Relaxed crystal structures

NiReF6 (R-3), relaxed in r2SCAN+U:
{"group": "R-3", "cell": {"a": 5.012, "c": 13.818}, "sites": [["Ni", "3a", 0, 0, 0], ["Re", "3b", 0, 0, 0.5], ["F", "18f", 0.0044, 0.361, 0.2491]]}

NaNi2F6 (Pmn21), relaxed in r2SCAN+U:
{"group": "Pmn2_1", "cell": {"a": 7.481, "b": 5.352, "c": 5.229}, "sites": [["Na", "2a", 0, 0.1959, 0], ["Ni", "4b", 0.2499, 0.7455, 0.0142], ["F", "2a", 0, 0.2687, 0.4253], ["F", "2a", 0, 0.7702, 0.0967], ["F", "4b", 0.2037, 0.4535, 0.8148], ["F", "4b", 0.209, 0.961, 0.7207]]}

NaZnNiF6 (P1), relaxed in r2SCAN+U:
{"group": "P1", "cell": {"a": 5.266, "b": 5.427, "c": 7.492, "alpha": 89.31, "beta": 89.3, "gamma": 89.08}, "sites": [["Na", "1a", 0, 0, 0], ["Na", "1a", 0.4897, 0.6189, 0.4972], ["Zn", "1a", 0.0126, 0.5455, 0.7515], ["Zn", "1a", 0.5093, 0.0691, 0.2489], ["Ni", "1a", 0.0092, 0.554, 0.2513], ["Ni", "1a", 0.515, 0.0578, 0.7486], ["F", "1a", 0.0966, 0.5768, 0.0155], ["F", "1a", 0.221, 0.8336, 0.7091], ["F", "1a", 0.224, 0.8519, 0.2898], ["F", "1a", 0.2953, 0.3692, 0.2988], ["F", "1a", 0.3301, 0.337, 0.6981], ["F", "1a", 0.4203, 0.0776, 0.9842], ["F", "1a", 0.6005, 0.032, 0.513], ["F", "1a", 0.7077, 0.7805, 0.7963], ["F", "1a", 0.7313, 0.7522, 0.2099], ["F", "1a", 0.8122, 0.2541, 0.2021], ["F", "1a", 0.8181, 0.2573, 0.7988], ["F", "1a", 0.9171, 0.5384, 0.4876]]}

Ni2AuF6 (C2/m), relaxed in r2SCAN+U:
{"group": "C2/m", "cell": {"a": 5.324, "b": 8.854, "c": 4.973, "beta": 98.49}, "sites": [["Au", "2a", 0, 0, 0], ["Ni", "4h", 0, 0.3352, 0.5], ["F", "4i", 0.6086, 0, 0.2831], ["F", "8j", 0.1485, 0.1758, 0.2776]]}
